Relaxed surfaces of Y3Au4Ga4 (Immm)

Miller indices refer to the conventional cell with roughly a = 3.6 Å, b = 4.5 Å, c = 28.1 Å. A slab's termination, or an adsorbate's site, needn't be the most stable one. Unless it was free, the lattice is the bulk crystal's, which may come from another functional.

A (132) slab (32 Au, 32 Ga and 24 Y atoms), relaxed in r2SCAN with the first 32 atoms held:
88
Lattice="11.838 0 0 -2.5154 13.959 0 0 0 26.0792" pbc="T T F"
Au 7.546 0.974 11.145
Au 9.248 8.306 11.18
Y 3.329 9.545 11.301
Ga 9.248 10.863 11.43
Ga 7.546 6.316 11.668
Ga 1.627 6.718 11.707
Ga -0.074 2.171 11.945
Y 5.845 3.488 12.074
Au -0.074 4.727 12.195
Au 1.627 12.059 12.229
Y 7.546 13.43 12.363
Au 4.143 0.842 12.497
Au 5.845 8.174 12.532
Y -0.074 9.413 12.653
Ga 5.845 10.73 12.782
Ga 4.143 6.183 13.02
Ga 10.062 6.585 13.059
Ga 8.36 2.038 13.297
Y 2.441 3.356 13.426
Au 8.36 4.595 13.547
Au -1.776 11.927 13.582
Y 4.143 13.298 13.716
Au 0.739 0.709 13.85
Au 2.441 8.042 13.884
Y 8.36 9.28 14.005
Ga 2.441 10.598 14.134
Ga 0.739 6.051 14.372
Ga 6.658 6.453 14.412
Ga 4.956 1.906 14.649
Y 10.875 3.224 14.778
Au 4.956 4.463 14.899
Au 6.658 11.795 14.934
Ga -0.136 6.834 7.811
Ga 9.541 2.503 8.089
Y 4.397 3.874 8.438
Au 9.918 5.013 8.386
Au 2.243 1.373 8.603
Au -0.416 12.56 8.553
Ga 2.506 6.42 8.722
Au 4.019 8.651 8.721
Ga 3.845 11.241 8.696
Y 6.099 13.641 8.654
Y -1.553 9.656 8.755
Ga 6.944 2.305 8.912
Ga 8.352 7.131 8.899
Au 8.573 12.159 9.335
Y 0.709 3.857 9.355
Au 7.015 4.907 9.365
Au 11.079 1.049 9.7
Au 0.98 8.456 9.742
Ga 1.223 11.012 9.719
Y 2.545 13.819 9.708
Y 6.711 9.772 9.936
Ga 5.194 6.72 10.08
Ga -0.821 6.549 10.393
Ga 3.24 2.354 10.679
Y 9.254 3.615 10.898
Au 3.29 4.912 10.912
Au 4.931 12.179 10.917
Y -0.878 13.565 11.174
Y 0.729 13.163 14.906
Au 9.274 0.59 15.162
Au -0.923 7.857 15.167
Y 4.95 9.154 15.181
Ga -0.874 10.415 15.4
Ga 3.187 6.22 15.686
Ga 9.01 6.049 15.999
Y 7.493 2.996 16.143
Au 1.387 4.313 16.338
Ga 1.143 1.756 16.36
Au 3.125 11.719 16.379
Y 9.145 12.909 16.371
Au 5.632 0.61 16.745
Au 7.189 7.861 16.714
Y 1.658 8.912 16.724
Ga 5.852 5.638 17.181
Ga 7.26 10.464 17.167
Y 3.92 3.113 17.324
Ga 10.36 1.528 17.383
Au 10.186 4.118 17.359
Ga -0.14 6.349 17.357
Y 5.591 13.087 17.425
Au 2.783 0.209 17.526
Au 0.123 11.396 17.476
Y 9.807 8.895 17.641
Au 4.286 7.755 17.693
Ga 4.663 10.266 17.99
Ga 2.502 5.934 18.268

A (101) slab (12 Au, 12 Ga and 9 Y atoms), relaxed in r2SCAN with the first 11 atoms held:
33
Lattice="4.3891 0 0 -2.1946 14.013 0 0 0 25.7843" pbc="T T F"
Ga 0 6.608 11.283
Au 2.195 8.124 11.483
Ga 2.195 10.671 11.819
Au 0 11.929 11.985
Au 2.195 0.647 12.345
Ga 0 1.905 12.511
Au 0 4.451 12.847
Ga 2.195 5.968 13.047
Y 0 9.119 13.463
Y 2.195 13.055 13.982
Y 2.195 2.978 14.501
Ga 0 7.125 7.838
Au 2.194 8.594 8.139
Ga 2.193 11.146 8.298
Au -0.001 12.355 8.541
Au 2.194 1.109 8.996
Ga 0 2.323 9.017
Ga 2.195 6.236 9.198
Au 0 4.842 9.275
Y -0.001 9.665 9.871
Y 2.194 13.505 10.39
Y 2.194 3.496 10.872
Ga -0.001 5.933 14.983
Au 2.194 7.558 15.07
Au 0 11.352 15.716
Ga 2.195 9.991 15.909
Ga -0.001 1.472 16.072
Au 2.194 0.127 16.273
Au -0.005 4.04 16.766
Y 0 8.148 17.002
Ga 2.19 5.601 17.078
Y 2.194 12.544 17.389
Y 2.192 2.521 17.95

A (017) slab (32 Au, 32 Ga and 24 Y atoms), relaxed in r2SCAN with the first 34 atoms held:
88
Lattice="7.3295 0 0 1.8324 20.7122 0 0 0 27.076" pbc="T T F"
Au 3.665 17.214 11.518
Au 7.33 17.214 11.518
Ga 1.832 8.285 11.575
Ga 5.497 8.285 11.575
Y 3.665 10.801 12.065
Y 7.33 10.801 12.065
Y 1.832 19.677 12.067
Y 5.497 19.677 12.067
Ga 1.832 1.48 12.557
Ga 5.497 1.48 12.557
Au 1.832 13.264 12.614
Au 5.497 13.264 12.614
Ga 1.832 15.917 12.952
Ga 5.497 15.917 12.952
Au 1.832 3.959 13.088
Au 5.497 3.959 13.088
Y 3.665 6.511 13.538
Y 7.33 6.511 13.538
Au 1.832 9.062 13.988
Au 5.497 9.062 13.988
Ga 3.665 17.816 14.124
Ga 7.33 17.816 14.124
Ga 1.832 11.541 14.519
Ga 5.497 11.541 14.519
Au 3.665 20.47 14.462
Au 7.33 20.47 14.462
Y 3.665 2.22 15.01
Y 7.33 2.22 15.01
Y 3.665 14.057 15.009
Y 7.33 14.057 15.009
Ga 1.832 4.736 15.501
Ga 5.497 4.736 15.501
Au 1.832 16.519 15.558
Au 5.497 16.519 15.558
Ga 7.342 11.494 7.963
Y 7.326 0.013 8.255
Au 1.561 2.758 8.429
Au 5.756 2.762 8.435
Ga 2.39 5.213 8.47
Ga 4.954 5.224 8.456
Ga 3.633 11.081 8.588
Au 7.649 14.004 8.723
Au 3.362 13.919 8.807
Y 3.668 7.873 9.168
Y 1.839 16.59 9.249
Y 7.325 7.207 9.319
Y 5.494 16.114 9.3
Ga 4.064 18.782 9.293
Ga 6.932 18.783 9.307
Au 1.457 9.852 9.509
Au 5.787 9.996 9.574
Ga 5.511 12.734 9.846
Ga 1.791 12.385 10.145
Au 2.014 0.53 10.173
Au 5.316 0.537 10.175
Y 3.662 3.132 10.597
Y 7.329 3.336 10.75
Au 2.048 5.773 11.017
Au 5.277 5.776 11.015
Ga 7.355 14.546 11.254
Ga 3.65 14.567 11.301
Ga 1.847 19.166 15.775
Ga 5.472 19.187 15.822
Au 1.617 7.248 16.059
Au 5.717 7.245 16.06
Y 3.666 9.685 16.326
Y 7.332 9.89 16.479
Ga 1.873 0.637 16.931
Au 1.651 12.491 16.903
Au 5.678 12.485 16.901
Ga 5.483 0.288 17.23
Au 5.207 3.025 17.502
Au 2.208 3.169 17.567
Y 3.669 5.814 17.757
Ga 1.433 14.951 17.783
Ga 5.894 14.951 17.769
Y 3.658 17.144 17.827
Y 7.333 17.62 17.776
Y 7.326 5.148 17.908
Au 2.135 19.814 18.269
Au 5.178 19.729 18.353
Ga 7.361 1.94 18.488
Ga 1.275 7.809 18.606
Ga 6.04 7.797 18.62
Au 2.104 10.264 18.647
Au 5.238 10.259 18.641
Y 3.668 13.008 18.821
Ga 3.652 1.527 19.113

A (215) slab (28 Au, 28 Ga and 21 Y atoms), relaxed in r2SCAN with the first 29 atoms held:
77
Lattice="9.5125 0 0 4.143 14.5216 0 0 0 26.5243" pbc="T T F"
Y 7.58 11.462 11.232
Au 4.143 2.548 11.293
Ga 9.605 8.175 11.349
Ga 2.118 4.008 11.733
Ga 10.311 12.975 11.656
Ga 2.824 8.808 12.04
Au 8.286 14.435 12.095
Y 4.849 5.521 12.156
Au 10.311 10.517 12.403
Y 6.874 1.477 12.503
Au 7.58 6.958 12.603
Y 3.53 11.954 12.85
Au 9.605 3.041 12.911
Ga 5.555 8.667 12.966
Ga 6.261 13.467 13.273
Ga 7.58 4.5 13.351
Au 9.605 0.405 13.713
Ga 8.286 9.3 13.658
Y 10.311 6.013 13.774
Au 6.261 11.009 14.021
Y 2.824 1.969 14.121
Au 3.53 7.45 14.22
Au 5.555 3.533 14.529
Y 8.992 12.446 14.468
Ga 11.017 9.16 14.584
Ga 11.723 13.959 14.891
Ga 3.53 4.993 14.968
Au 5.555 0.897 15.331
Ga 4.236 9.792 15.275
Y 0.245 0.091 7.995
Au 10.106 5.634 8.069
Ga 8.074 7.299 8.158
Y 6.332 10.43 8.232
Au 2.781 1.622 8.489
Ga 10.231 3.136 8.551
Ga 9.162 12.138 8.609
Ga 10.974 7.948 8.677
Au 6.958 13.366 8.872
Y 3.316 4.638 9.015
Au 8.964 9.606 9.121
Y 5.451 0.457 9.411
Au 6.007 6.042 9.381
Ga 3.96 7.795 9.396
Au 8.197 2.057 9.666
Y 11.63 10.856 9.653
Ga 6.111 3.509 9.923
Ga 4.808 12.392 9.896
Ga 6.871 8.297 10.386
Au 12.34 13.896 10.421
Y 8.747 5.009 10.513
Au 4.844 9.956 10.754
Y 1.39 0.971 11.026
Au 2.111 6.491 11.09
Y 6.257 6.569 15.276
Au 11.725 11.477 15.541
Y 8.32 2.507 15.728
Au 8.991 8.008 15.928
Au 1.46 4.05 16.112
Y 5.051 12.904 16.085
Ga 6.953 9.662 16.243
Ga 8.925 5.454 16.53
Ga 7.647 14.385 16.489
Au 1.449 1.35 16.801
Y 2.152 7.103 16.927
Y 4.147 2.944 17.19
Ga 9.88 10.177 17.243
Au 7.834 11.907 17.245
Au 4.844 8.337 17.478
Au 6.764 4.591 17.592
Y 10.493 13.353 17.583
Ga 2.878 10.033 17.918
Ga 8.931 0.352 17.964
Ga 4.584 5.808 17.955
Au 6.852 1.847 18.157
Y 7.439 7.427 18.341
Ga 5.742 10.667 18.448
Au 3.715 12.377 18.566

A (1 1 10) slab (24 Au, 24 Ga and 18 Y atoms), relaxed in r2SCAN with the first 28 atoms held:
66
Lattice="5.7179 0 0 3.1672 19.7698 0 0 0 27.144" pbc="T T F"
Ga 7.402 10.621 11.501
Ga 8.067 16.504 11.451
Au 1.02 4.792 11.604
Au 3.369 8.729 11.587
Ga 2.705 2.9 11.689
Ga 5.208 16.787 11.739
Au 3.523 18.863 11.839
Y 4.544 11.552 12.443
Y 3.879 5.76 12.584
Y 6.382 19.738 12.724
Au 7.402 12.427 13.328
Ga 5.718 14.502 13.428
Ga 5.054 8.62 13.478
Au 4.389 2.791 13.58
Au 6.738 6.728 13.563
Ga 0.356 0.898 13.666
Ga 2.859 14.786 13.716
Au 6.892 16.862 13.815
Y 2.195 9.55 14.42
Y 1.53 3.759 14.56
Y 4.033 17.736 14.701
Au 5.054 10.425 15.305
Ga 3.369 12.501 15.405
Au 4.389 4.726 15.54
Ga 2.705 6.619 15.455
Au 2.041 0.789 15.557
Ga 6.892 18.667 15.643
Ga 6.228 12.785 15.692
Ga 1.4 6.541 8.004
Au 5.8 8.669 8.073
Ga 0.765 0.591 8.199
Au 5.256 2.802 8.198
Y 2.854 9.774 8.836
Y 3.762 15.725 8.816
Y 2.408 3.913 8.875
Au 6.663 16.367 9.236
Ga 5.293 5.092 9.35
Ga 5.09 18.425 9.336
Ga 3.724 12.606 9.446
Ga 7.899 18.819 9.505
Au 3.414 6.768 9.606
Au 5.588 10.886 9.684
Au 2.871 1.038 9.852
Y 6.805 13.607 10.428
Y 6.244 7.782 10.779
Y 5.61 2.001 10.891
Au 4.002 14.374 11.385
Au 4.575 14.914 15.758
Y 5.517 7.518 16.253
Y 4.884 1.736 16.365
Y 7.49 15.681 16.716
Au 2.538 8.481 17.292
Au 1.995 2.751 17.538
Au 2.989 18.402 17.46
Ga 6.396 10.469 17.639
Ga 4.853 16.682 17.698
Ga 5.834 4.426 17.794
Ga 3.486 10.863 17.808
Au 7.632 12.921 17.908
Y 3.002 5.605 18.269
Y 4.815 13.563 18.328
Y 5.723 19.514 18.308
Au 5.871 6.716 18.946
Ga 4.645 8.928 18.945
Au 5.328 0.85 19.071
Ga 4.01 2.977 19.14

A (001) slab (8 Au, 8 Ga and 6 Y atoms), relaxed in r2SCAN with the first 8 atoms held:
22
Lattice="4.3891 0 0 0 7.3295 0 0 0 29.1927" pbc="T T F"
Ga 0 1.832 12.152
Ga 0 5.497 12.152
Au 2.195 1.832 13.421
Au 2.195 5.497 13.421
Y 0 0 14.798
Y 0 3.665 14.798
Au 2.195 1.832 16.176
Au 2.195 5.497 16.176
Ga 0 7.326 7.282
Ga 2.195 1.33 8.24
Ga 2.195 5.989 8.245
Au 0 1.703 9.564
Au 0 5.631 9.565
Y 2.195 3.667 10.73
Y 2.195 0.001 11.043
Ga 0 2.23 17.525
Ga 0 5.05 17.492
Y 2.195 0.014 18.455
Y 2.195 3.695 19.093
Au 0 5.94 19.922
Au 0 1.588 20.062
Ga 2.195 1.242 21.192
